Relaxed structures from a DFT study of these cases:
- a Si dangling bond (backed by three O) with added H near the interface of SiO2 on Si(001) (model 4)
- a Si dangling bond (backed by three O) near the interface of SiO2 on Si(001) (model 4)

They can include metastable forms and reference structures, such as a clean host or a free molecule. Learned potentials proposed many of the starting structures, and made any amorphous part.

A periodic cell (H7O109Si165, charge -1), relaxed in r2SCAN:
281
Lattice="11.5491 0 0 0 11.5491 0 0.6552 -0.0234 34.7783" pbc="T T T"
Si 10.523 0.03 0.229
O 7.783 7.344 0.257
Si 6.185 11.226 0.351
O 9.95 1.519 0.522
Si 6.226 7.728 0.523
Si 1.341 0.021 0.772
Si 1.37 3.971 0.817
O 6.251 1.212 0.896
Si 10.521 4.221 0.906
Si 10.665 7.729 1.047
O 5.557 6.361 1.085
Si 1.513 7.694 1.052
O 9.741 10.787 1.413
O 5.917 3.785 1.668
Si 1.887 1.963 2.03
Si 9.846 2.29 1.998
Si 6.014 9.558 2.006
Si 1.958 9.704 2.148
Si 5.99 2.211 2.166
Si 5.863 5.313 2.289
Si 2.003 5.739 2.254
Si 9.971 5.926 2.338
Si 9.902 9.459 2.361
Si 3.927 1.892 3.335
Si 4.019 9.607 3.342
Si 7.947 1.962 3.434
Si 0.096 1.93 3.531
Si 7.896 5.736 3.469
Si 7.855 9.518 3.501
Si 3.944 5.647 3.585
Si 0.22 9.635 3.731
Si 0.222 5.764 3.769
Si 4.009 11.526 4.75
Si 3.992 7.684 4.792
Si 7.9 11.531 4.775
Si 3.936 3.716 4.884
Si 7.917 3.829 4.871
Si 7.824 7.629 4.882
Si 0.163 0.049 4.961
Si 0.148 3.785 4.984
Si 0.206 7.701 5.049
Si 5.944 -0.002 6.134
Si 5.927 3.797 6.174
Si 5.89 7.667 6.205
Si 2.136 11.543 6.235
Si 2.08 3.766 6.311
Si 9.771 3.818 6.305
Si 2.159 7.689 6.305
Si 9.751 7.67 6.266
Si 9.755 11.533 6.251
Si 5.92 9.617 7.536
Si 5.94 1.892 7.56
Si 9.755 1.887 7.637
Si 2.113 5.73 7.62
Si 5.903 5.727 7.55
Si 9.771 5.753 7.627
Si 2.118 9.627 7.63
Si 9.757 9.598 7.605
Si 2.108 1.869 7.663
Si 7.822 5.746 8.934
Si 7.822 9.593 8.938
Si 4.047 1.906 8.979
Si 7.829 1.899 8.976
Si 11.697 1.876 8.979
Si 4.029 5.724 8.975
Si 11.713 5.742 8.957
Si 4.043 9.618 8.982
Si 11.698 9.589 8.955
Si 4.035 -0.004 10.343
Si 7.835 3.845 10.317
Si 11.699 3.821 10.326
Si 4.031 7.657 10.322
Si 7.828 7.661 10.303
Si 11.707 7.654 10.321
Si 7.822 11.504 10.302
Si 11.673 11.505 10.329
Si 4.035 3.823 10.359
Si 2.07 11.506 11.648
Si 2.079 3.816 11.683
Si 5.957 3.846 11.73
Si 9.758 3.853 11.68
Si 2.093 7.63 11.671
Si 5.94 7.646 11.711
Si 9.759 7.655 11.661
Si 5.949 11.537 11.713
Si 9.727 11.523 11.671
Si 2.043 1.874 13.005
Si 9.689 1.921 13.014
Si 2.095 9.57 12.985
Si 5.909 9.59 13.029
Si 9.755 9.584 13.002
Si 6.005 1.921 13.072
Si 2.087 5.72 13.082
Si 5.962 5.746 13.135
Si 9.761 5.762 13.084
Si 4.019 1.814 14.281
Si 11.61 1.901 14.315
Si 11.715 9.599 14.305
Si 11.692 5.77 14.442
Si 3.982 9.508 14.384
Si 7.833 9.625 14.357
Si 4.012 5.694 14.47
Si 7.883 5.779 14.543
Si 7.88 2.008 14.555
Si 11.693 11.523 15.64
Si 3.96 3.663 15.686
Si 11.584 3.786 15.721
Si 4.044 11.457 15.66
Si 7.914 11.519 15.736
Si 3.963 7.627 15.825
Si 7.81 7.783 15.797
Si 11.697 7.755 15.751
Si 7.982 3.941 16.079
Si 2.093 0.29 16.881
Si 1.992 3.37 16.858
Si 5.973 0.046 17.014
Si 9.764 8.155 17.041
Si 9.845 11.269 17.058
O 6.761 4.001 17.207
Si 5.896 7.606 17.167
Si 2.016 7.711 17.175
O 2.026 1.833 17.427
Si 5.408 3.115 17.437
Si 9.936 3.954 17.419
O 5.921 1.583 17.526
O 9.833 9.708 17.578
H 5.943 6.261 17.794
O 1.938 4.333 18.155
O 2.131 10.896 18.19
O 9.947 0.712 18.349
O 6.061 10.637 18.339
O 9.736 7.216 18.366
Si 1.812 5.88 18.602
O 4.597 3.311 18.826
Si 2.415 9.424 18.797
Si 10.306 5.803 18.942
Si 5.574 9.174 18.873
Si 9.818 2.205 19.006
O 3.983 9.261 19.164
O 11.888 5.996 19.281
O 3.074 6.115 19.563
O 8.38 2.279 19.749
O 10.98 2.478 20.114
O 1.606 9.452 20.197
O 9.528 5.568 20.332
O 6.312 8.789 20.264
Si 4.532 2.811 20.38
H 10.102 9.705 20.351
O 5.991 2.261 20.747
O 0.852 0.441 20.798
O 3.565 1.586 20.828
O 5.333 6.386 20.764
Si 3.868 5.727 20.91
Si 7.529 2.389 21.125
O 4.059 4.14 21.162
Si 11.642 1.736 21.404
Si 6.245 7.584 21.365
Si 1.343 10.549 21.377
O 7.736 7.045 21.614
Si 9.233 6.439 21.685
Si 10.304 9.269 21.739
O 10.298 7.644 21.803
O 7.746 3.809 21.855
O 2.942 6.32 22.071
O 7.955 1.247 22.191
O 2.709 10.934 22.161
Si 3.588 0.764 22.276
O 0.952 2.798 22.282
O 11.736 9.856 22.277
O 10.532 1.112 22.38
H 4.953 0.38 22.624
O 9.07 9.84 22.615
O 5.531 8.069 22.723
O 9.378 5.442 22.948
Si 9.202 1.366 23.243
Si 8.423 4.179 23.289
O 2.998 1.75 23.428
Si 1.874 2.903 23.643
Si 2.696 5.978 23.633
O 9.229 2.877 23.832
O 2.534 4.371 23.791
O 1.368 6.751 24.109
Si 8.704 10.22 24.145
O 7.258 4.545 24.334
Si 5.228 7.624 24.259
O 7.103 10.147 24.326
O 9.11 0.238 24.383
O 4.035 6.542 24.367
O 6.566 7.001 24.882
O 1.026 2.616 24.995
O 4.922 8.96 25.131
O 9.476 9.202 25.099
Si 7.318 5.702 25.48
Si 0.801 6.926 25.63
Si 6.063 10.04 25.556
O 8.793 6.052 25.843
O 5.306 11.435 25.846
O 11.152 5.926 25.941
O 11.864 8.464 25.902
O 5.262 2.491 25.998
H 5.672 3.33 26.247
Si 10.38 8.928 26.422
O 2.124 6.537 26.498
Si 0.924 2.277 26.579
O 6.434 5.136 26.745
Si 5.524 1.148 26.838
O 11.255 1.241 26.819
O 6.957 9.585 26.846
O 2.277 1.502 27.014
Si 9.949 6.126 27.141
O 10.366 10.344 27.195
O 7.031 1.044 27.415
O 9.806 7.783 27.384
O 0.733 3.56 27.528
Si 10.648 0.197 27.891
O 4.372 6.253 27.853
O 2.757 10.621 27.937
H 9.015 5.294 27.96
Si 5.931 5.96 28.044
Si 2.789 6.528 27.952
O 4.54 1.012 28.138
Si 2.963 0.668 28.199
O 6.753 7.339 28.265
Si 6.525 8.938 28.261
O 4.945 9.213 28.329
O 11.152 5.824 28.392
O 9.352 0.907 28.539
O 2.575 8.016 28.558
Si 0.662 4.696 28.702
Si 3.408 9.371 28.727
Si 7.837 1.355 28.766
O 2.147 5.371 28.872
O 7.657 2.928 29.102
O 11.639 11.412 29.126
O 6.19 5.108 29.386
O 7.316 9.595 29.514
O 2.329 1.037 29.667
O 7.243 0.587 30.062
Si 6.766 3.799 30.113
O 11.931 3.959 30.128
Si 0.961 0.437 30.342
O 3.426 9.723 30.292
O 5.475 2.998 30.709
H 7.061 6.957 30.674
Si 7.331 10.67 30.724
O 11.642 1.553 31.121
O 7.686 4.254 31.373
O 1.322 10.8 31.402
Si 11.758 3.126 31.471
O 6.9 7.497 31.454
Si 2.541 9.762 31.616
O 8.693 10.625 31.623
O 6.057 10.504 31.712
O 2.017 8.284 32.057
Si 5.049 2.617 32.223
O 4.371 7.082 32.23
O 4.561 1.091 32.309
O 10.497 3.661 32.339
O 1.464 3.21 32.486
Si 5.932 7.012 32.641
O 3.601 10.246 32.741
Si 4.955 11.122 32.714
O 3.95 3.651 32.793
O 2.211 5.694 32.805
Si 7.222 4.217 32.931
Si 2.885 7.165 32.854
Si 9.232 10.332 33.115
O 6.354 2.867 33.166
O 6.295 5.521 33.165
O 9.542 8.745 33.161
Si 2.498 4.153 33.268
O 10.082 6.133 33.265
O 10.625 11.078 33.549
Si 10.049 4.528 33.628
O 8.486 4.175 33.922
O 6.169 8.044 33.883
Si 9.79 7.482 34.128
O 8.118 10.816 34.203
O 5.498 11.116 34.234
H 2.774 0.071 34.305
O 2.965 7.624 34.403

A periodic cell (H7O109Si165, charge -1), relaxed in r2SCAN:
281
Lattice="11.5491 0 0 0 11.5491 0 0.6552 -0.0234 34.7783" pbc="T T T"
O 7.77 7.293 0.302
Si 10.45 11.542 0.252
Si 6.135 11.198 0.421
O 9.905 1.495 0.538
Si 6.216 7.708 0.549
Si 1.34 3.949 0.766
Si 1.274 11.526 0.786
O 6.275 1.193 0.93
Si 10.496 4.198 0.906
Si 1.495 7.7 1.035
Si 10.647 7.717 1.048
O 5.524 6.351 1.112
O 9.665 10.768 1.446
O 5.915 3.772 1.686
Si 1.868 1.94 1.996
Si 9.822 2.273 2.01
Si 6.002 9.523 2.055
Si 5.984 2.199 2.184
Si 1.993 5.72 2.209
Si 1.934 9.684 2.171
Si 5.847 5.298 2.306
Si 9.959 5.91 2.339
Si 9.872 9.434 2.378
Si 3.906 1.871 3.326
Si 3.998 9.581 3.363
Si 0.091 1.916 3.522
Si 7.935 1.947 3.459
Si 7.887 5.719 3.479
Si 7.841 9.488 3.54
Si 3.916 5.623 3.583
Si 0.197 9.615 3.744
Si 0.225 5.747 3.75
Si 3.973 7.656 4.802
Si 3.996 11.51 4.755
Si 7.892 11.513 4.793
Si 3.918 3.693 4.882
Si 7.91 3.816 4.887
Si 7.816 7.599 4.909
Si 0.155 0.037 4.962
Si 0.147 3.771 4.978
Si 0.197 7.675 5.051
Si 5.932 11.531 6.143
Si 5.912 3.779 6.178
Si 5.874 7.641 6.217
Si 2.127 11.527 6.241
Si 2.071 3.745 6.317
Si 9.772 3.803 6.308
Si 9.749 7.644 6.279
Si 2.145 7.666 6.316
Si 9.752 11.519 6.26
Si 5.912 9.598 7.542
Si 5.933 1.876 7.569
Si 9.755 1.874 7.644
Si 2.107 5.707 7.63
Si 5.892 5.704 7.564
Si 9.771 5.731 7.64
Si 2.112 9.608 7.636
Si 9.757 9.579 7.609
Si 2.102 1.85 7.673
Si 7.818 5.726 8.942
Si 7.82 9.575 8.939
Si 4.041 1.888 8.991
Si 7.827 1.884 8.98
Si 11.694 1.859 8.99
Si 4.02 5.704 8.989
Si 11.712 5.722 8.971
Si 4.039 9.601 8.989
Si 11.696 9.572 8.963
Si 7.836 3.827 10.327
Si 11.7 3.803 10.339
Si 4.029 7.641 10.331
Si 7.83 7.644 10.307
Si 11.709 7.637 10.329
Si 7.825 11.486 10.305
Si 11.673 11.486 10.338
Si 4.033 3.804 10.374
Si 4.034 11.526 10.355
Si 2.077 3.798 11.699
Si 5.96 3.828 11.74
Si 9.76 3.835 11.691
Si 2.092 7.618 11.683
Si 5.943 7.63 11.715
Si 9.763 7.64 11.667
Si 2.069 11.488 11.66
Si 5.956 11.519 11.719
Si 9.728 11.503 11.679
Si 2.044 1.854 13.018
Si 9.696 1.901 13.023
Si 2.091 9.556 13.004
Si 5.918 9.571 13.036
Si 9.761 9.565 13.012
Si 6.015 1.902 13.08
Si 2.092 5.708 13.092
Si 5.97 5.732 13.142
Si 9.77 5.748 13.091
Si 4.026 1.796 14.283
Si 11.613 1.879 14.332
Si 11.711 9.586 14.331
Si 3.99 9.497 14.385
Si 7.842 9.599 14.368
Si 4.02 5.682 14.474
Si 7.895 5.768 14.549
Si 11.699 5.76 14.454
Si 7.893 1.989 14.566
Si 3.976 3.648 15.683
Si 11.605 3.772 15.725
Si 4.048 11.443 15.666
Si 7.92 11.494 15.739
Si 11.688 11.508 15.676
Si 3.978 7.619 15.824
Si 11.697 7.74 15.778
Si 7.828 7.762 15.821
Si 8.008 3.933 16.08
Si 2.103 0.273 16.896
Si 2.014 3.352 16.86
Si 5.979 0.031 17.013
Si 9.771 8.131 17.093
Si 9.83 11.251 17.09
O 6.786 3.994 17.207
Si 5.905 7.593 17.175
Si 2.037 7.705 17.172
O 2.043 1.818 17.439
Si 5.437 3.103 17.422
Si 9.965 3.957 17.422
O 5.949 1.571 17.521
O 9.829 9.691 17.619
H 5.942 6.248 17.8
O 1.962 4.319 18.156
O 2.157 10.883 18.208
O 6.063 10.63 18.345
O 9.883 0.709 18.379
O 9.751 7.192 18.425
Si 1.863 5.871 18.588
O 4.631 3.302 18.813
Si 2.434 9.406 18.809
Si 5.588 9.163 18.88
Si 9.825 2.22 19.006
Si 10.364 5.784 18.98
O 3.999 9.239 19.187
O 0.4 6.005 19.287
O 3.147 6.095 19.526
O 8.413 2.399 19.785
O 11.013 2.466 20.091
O 1.621 9.431 20.209
O 6.337 8.79 20.271
H 10.142 9.601 20.345
Si 4.569 2.793 20.36
O 9.665 5.516 20.413
O 5.449 6.344 20.681
O 0.868 0.424 20.773
O 3.606 1.56 20.788
O 6.026 2.256 20.751
Si 3.974 5.713 20.851
O 4.107 4.127 21.145
Si 7.551 2.434 21.154
Si 6.333 7.545 21.324
Si 11.689 1.737 21.374
Si 1.358 10.543 21.375
O 7.838 7.041 21.52
Si 9.306 6.416 21.728
Si 10.327 9.244 21.755
O 10.363 7.621 21.912
O 7.689 3.833 21.959
O 3.122 6.368 22.032
Si 3.636 0.748 22.241
O 8.022 1.271 22.175
O 1.035 2.808 22.204
O 2.72 10.941 22.16
O 11.745 9.87 22.286
O 10.604 1.15 22.403
H 4.995 0.337 22.578
O 9.066 9.843 22.576
O 5.675 7.941 22.732
O 9.342 5.465 23.043
Si 9.256 1.377 23.241
O 3.087 1.78 23.375
Si 8.415 4.175 23.374
Si 1.954 2.926 23.561
Si 2.843 5.997 23.573
O 2.576 4.409 23.716
O 9.266 2.881 23.854
O 1.543 6.866 23.982
Si 8.663 10.234 24.099
Si 5.354 7.567 24.279
O 7.073 10.171 24.288
O 9.133 0.231 24.356
O 4.178 6.453 24.378
O 7.33 4.5 24.516
O 1.099 2.647 24.907
O 6.697 6.972 24.972
O 9.447 9.199 25.044
O 4.956 8.914 25.065
Si 0.895 7.123 25.436
Si 6.06 10.011 25.569
Si 7.22 5.62 25.68
O 11.183 6.116 25.661
O 11.928 8.651 25.661
O 5.288 11.412 25.829
O 5.349 2.449 25.899
H 5.554 3.318 26.264
Si 10.466 9.065 26.287
O 8.659 5.784 26.36
Si 1.01 2.294 26.482
O 2.068 6.705 26.455
O 11.313 1.301 26.709
Si 5.568 1.129 26.795
O 6.167 5.131 26.813
O 6.987 9.544 26.788
O 2.344 1.524 26.944
Si 10.098 6.257 26.871
O 10.412 10.44 27.093
O 10.075 7.826 27.253
O 7.072 0.997 27.376
O 0.831 3.61 27.406
Si 10.687 0.296 27.806
O 2.846 10.681 27.944
O 4.049 6.02 28.016
Si 2.579 6.653 27.98
O 4.596 1.109 28.111
O 10.567 5.36 28.131
O 5.013 9.14 28.075
Si 3.03 0.722 28.164
Si 5.639 5.868 28.188
Si 6.747 8.875 28.319
O 9.414 1.062 28.417
O 6.45 7.201 28.495
H 8.209 8.664 28.477
Si 11.944 4.63 28.584
O 2.563 8.147 28.56
Si 7.873 1.386 28.713
Si 3.581 9.412 28.659
O 1.568 5.714 28.826
O 7.568 2.947 29.043
O 11.674 11.499 29.033
O 5.891 4.897 29.446
O 2.354 1.139 29.601
O 6.692 9.72 29.78
O 11.701 3.884 29.992
O 7.419 0.642 30.055
Si 6.636 3.667 30.145
O 3.639 9.752 30.247
Si 1.015 0.469 30.264
H 6.779 7.294 30.54
O 5.445 2.757 30.802
Si 7.207 10.79 30.818
O 11.688 1.531 31.116
O 1.417 10.789 31.241
Si 11.716 3.118 31.404
O 7.58 4.158 31.377
O 6.93 7.461 31.479
Si 2.657 9.782 31.504
O 8.608 10.567 31.651
O 2.095 8.314 31.937
O 6.069 10.988 31.945
Si 4.956 2.651 32.342
O 1.493 3.336 32.291
O 10.495 3.633 32.33
O 4.385 7.052 32.261
O 4.287 1.229 32.67
O 3.944 3.848 32.738
Si 5.952 7.013 32.657
O 3.599 10.268 32.729
O 2.135 5.791 32.827
Si 2.888 7.224 32.833
Si 4.843 11.269 32.911
Si 7.185 4.196 32.954
Si 9.144 10.29 33.138
Si 2.455 4.238 33.204
O 6.344 5.544 33.218
O 9.482 8.708 33.191
O 6.263 2.901 33.277
O 10.053 6.099 33.275
Si 10.031 4.492 33.625
O 10.539 11.043 33.578
O 8.479 4.107 33.904
O 6.18 8.046 33.906
Si 9.757 7.445 34.145
O 8.024 10.76 34.23
H 2.65 -0.017 34.289
O 2.922 7.727 34.372
O 5.359 11.109 34.438

A periodic cell (H7O109Si165, charge -1), relaxed in r2SCAN:
281
Lattice="11.5491 0 0 0 11.5491 0 0.6552 -0.0234 34.7783" pbc="T T T"
Si 10.489 0.006 0.238
O 7.744 7.321 0.235
Si 6.169 11.183 0.368
O 9.929 1.497 0.546
Si 6.175 7.69 0.493
Si 1.326 3.952 0.783
Si 1.308 11.542 0.79
O 6.255 1.171 0.918
Si 10.48 4.198 0.923
O 5.54 6.307 1.069
Si 1.477 7.695 1.063
Si 10.629 7.707 1.074
O 9.704 10.756 1.414
O 5.912 3.75 1.69
Si 1.865 1.95 2.018
Si 9.823 2.268 2.02
Si 5.995 9.506 2.014
Si 5.979 2.176 2.176
Si 1.981 5.718 2.23
Si 1.932 9.689 2.179
Si 5.848 5.285 2.284
Si 9.948 5.903 2.36
Si 9.872 9.441 2.379
Si 3.906 1.871 3.334
Si 4.005 9.588 3.352
Si 0.086 1.918 3.538
Si 7.929 1.937 3.457
Si 7.872 5.716 3.481
Si 7.826 9.499 3.518
Si 3.922 5.626 3.574
Si 0.192 9.625 3.75
Si 0.215 5.745 3.768
Si 3.975 7.661 4.793
Si 3.993 11.508 4.757
Si 7.885 11.509 4.793
Si 3.922 3.699 4.882
Si 7.902 3.811 4.884
Si 7.81 7.609 4.895
Si 0.151 0.04 4.975
Si 0.142 3.771 4.993
Si 0.193 7.682 5.054
Si 5.928 11.533 6.145
Si 5.911 3.78 6.182
Si 5.873 7.647 6.213
Si 2.126 11.528 6.246
Si 2.074 3.748 6.319
Si 9.761 3.803 6.312
Si 9.74 7.649 6.275
Si 2.147 7.671 6.311
Si 9.743 11.52 6.264
Si 5.908 9.6 7.543
Si 5.929 1.878 7.572
Si 9.747 1.875 7.648
Si 2.106 5.713 7.628
Si 5.892 5.71 7.561
Si 9.764 5.736 7.638
Si 2.11 9.609 7.638
Si 9.751 9.581 7.612
Si 2.102 1.854 7.675
Si 7.814 5.731 8.943
Si 7.815 9.578 8.943
Si 4.039 1.891 8.995
Si 7.821 1.886 8.985
Si 11.691 1.862 8.99
Si 4.02 5.71 8.987
Si 11.707 5.726 8.967
Si 4.036 9.604 8.992
Si 11.693 9.574 8.963
Si 7.832 3.832 10.328
Si 11.697 3.808 10.337
Si 4.027 7.644 10.333
Si 7.826 7.648 10.31
Si 11.705 7.64 10.329
Si 7.821 11.489 10.309
Si 11.67 11.49 10.338
Si 4.03 3.809 10.374
Si 4.031 11.529 10.357
Si 2.074 3.803 11.698
Si 5.956 3.833 11.741
Si 9.757 3.84 11.691
Si 2.09 7.62 11.683
Si 5.939 7.634 11.719
Si 9.759 7.644 11.669
Si 2.065 11.491 11.661
Si 5.952 11.522 11.723
Si 9.726 11.508 11.681
Si 2.042 1.86 13.018
Si 9.693 1.907 13.024
Si 2.089 9.558 13.003
Si 5.915 9.576 13.04
Si 9.757 9.57 13.015
Si 6.011 1.907 13.082
Si 2.088 5.711 13.092
Si 5.966 5.736 13.144
Si 9.766 5.752 13.093
Si 4.023 1.801 14.286
Si 11.611 1.885 14.332
Si 11.71 9.588 14.33
Si 3.986 9.502 14.389
Si 7.839 9.607 14.372
Si 4.016 5.686 14.477
Si 11.696 5.764 14.454
Si 7.889 1.995 14.566
Si 7.89 5.772 14.551
Si 3.971 3.652 15.688
Si 11.604 3.778 15.727
Si 4.045 11.448 15.669
Si 7.918 11.504 15.745
Si 11.689 11.512 15.672
Si 3.975 7.623 15.827
Si 11.694 7.743 15.779
Si 7.826 7.767 15.821
Si 7.998 3.937 16.081
Si 2.099 0.28 16.897
Si 2.01 3.358 16.866
Si 5.976 0.04 17.017
Si 9.769 8.136 17.09
Si 9.835 11.254 17.086
O 6.781 3.995 17.215
Si 5.903 7.598 17.176
Si 2.034 7.707 17.176
O 2.038 1.823 17.447
Si 5.428 3.11 17.429
Si 9.958 3.962 17.419
O 5.933 1.576 17.538
O 9.829 9.695 17.621
H 5.94 6.256 17.813
O 1.965 4.324 18.165
O 2.149 10.888 18.21
O 6.062 10.637 18.349
O 9.905 0.709 18.378
O 9.745 7.199 18.427
Si 1.854 5.876 18.596
O 4.627 3.317 18.828
Si 2.431 9.411 18.806
Si 5.585 9.171 18.876
Si 9.832 2.221 18.998
Si 10.354 5.788 18.976
O 3.996 9.247 19.188
O 0.389 6.004 19.291
O 3.123 6.104 19.555
O 8.417 2.372 19.779
O 11.018 2.479 20.089
O 1.627 9.441 20.215
O 6.327 8.803 20.276
H 10.157 9.614 20.326
Si 4.566 2.806 20.371
O 9.651 5.529 20.413
O 5.426 6.361 20.71
O 0.889 0.442 20.777
O 3.6 1.579 20.816
O 6.023 2.261 20.758
Si 3.954 5.72 20.873
Si 7.553 2.43 21.142
O 4.106 4.136 21.166
Si 6.321 7.562 21.329
Si 11.69 1.747 21.37
Si 1.367 10.554 21.376
O 7.824 7.055 21.53
Si 9.296 6.431 21.722
Si 10.336 9.257 21.736
O 7.713 3.837 21.928
O 10.355 7.636 21.905
O 3.099 6.359 22.065
O 8.01 1.278 22.185
O 1.01 2.818 22.232
O 2.725 10.947 22.174
Si 3.623 0.766 22.265
O 11.748 9.883 22.283
O 10.596 1.135 22.376
H 4.983 0.37 22.618
O 9.073 9.867 22.555
O 5.671 7.971 22.744
O 9.334 5.485 23.043
Si 9.263 1.387 23.226
Si 8.427 4.176 23.347
O 3.052 1.78 23.406
Si 1.918 2.925 23.596
Si 2.836 5.992 23.608
O 9.297 2.894 23.828
O 2.549 4.408 23.767
O 1.546 6.873 24.038
Si 8.719 10.249 24.087
Si 5.381 7.545 24.28
O 7.136 10.149 24.336
O 9.149 0.25 24.354
O 4.192 6.446 24.39
O 7.32 4.46 24.482
O 1.053 2.633 24.938
O 6.744 6.943 24.931
O 9.54 9.223 25.007
O 5.01 8.875 25.121
Si 0.908 7.08 25.505
Si 7.221 5.574 25.648
Si 6.103 9.996 25.577
O 11.163 6.118 25.71
O 11.955 8.598 25.819
O 5.29 2.41 25.943
O 5.307 11.368 25.867
H 5.506 3.285 26.288
Si 10.457 9.043 26.321
O 8.653 5.672 26.367
Si 0.95 2.293 26.518
O 2.101 6.587 26.477
Si 5.536 1.098 26.842
O 11.288 1.258 26.764
O 6.122 5.126 26.754
Si 10.05 6.247 26.899
O 6.978 9.512 26.854
O 2.31 1.577 27
O 10.377 10.401 27.147
O 9.891 7.826 27.231
O 7.035 0.984 27.423
O 0.724 3.608 27.427
Si 10.66 0.255 27.866
O 2.725 10.689 27.921
Si 2.602 6.607 28.008
O 4.544 1.032 28.14
Si 5.731 5.924 28.14
O 4.136 6.146 28.11
Si 2.96 0.726 28.201
O 10.584 5.441 28.19
O 6.588 7.288 28.174
O 4.878 9.219 28.249
Si 6.459 8.896 28.272
O 9.373 0.983 28.479
O 2.451 8.127 28.512
Si 11.923 4.635 28.628
Si 3.367 9.433 28.711
Si 7.836 1.334 28.778
O 1.635 5.631 28.854
O 7.619 2.907 29.086
O 11.646 11.449 29.09
O 6.122 5.022 29.383
O 7.26 9.622 29.455
O 2.303 1.106 29.65
O 11.655 3.914 30.035
O 7.317 0.545 30.073
Si 6.743 3.757 30.143
H 9.573 7.182 30.206
Si 0.949 0.467 30.332
O 3.416 9.762 30.272
H 8.892 7.299 30.492
O 5.468 2.936 30.741
Si 7.302 10.607 30.74
O 11.606 1.557 31.114
O 6.81 7.764 31.348
Si 11.655 3.136 31.446
O 7.688 4.196 31.374
O 1.314 10.826 31.367
Si 2.535 9.788 31.608
O 8.668 10.557 31.628
O 6.006 10.61 31.701
O 1.994 8.325 32.044
O 4.339 7.127 32.24
Si 5.017 2.671 32.277
O 1.433 3.329 32.328
O 4.513 1.155 32.432
O 10.434 3.629 32.371
Si 5.972 7.2 32.506
O 3.893 3.725 32.749
O 3.573 10.295 32.732
Si 4.929 11.169 32.748
O 2.155 5.766 32.832
Si 7.182 4.328 32.921
Si 2.882 7.22 32.864
O 6.338 5.673 33.067
Si 9.21 10.297 33.123
O 6.287 2.999 33.229
Si 2.44 4.213 33.22
O 9.58 8.73 33.183
O 10.114 6.119 33.283
O 10.591 11.082 33.549
Si 10.003 4.524 33.655
O 8.436 4.234 33.937
O 6.078 8.092 33.927
Si 9.767 7.458 34.141
O 8.095 10.778 34.209
H 2.742 0.027 34.324
O 5.474 11.104 34.264
O 2.907 7.699 34.411
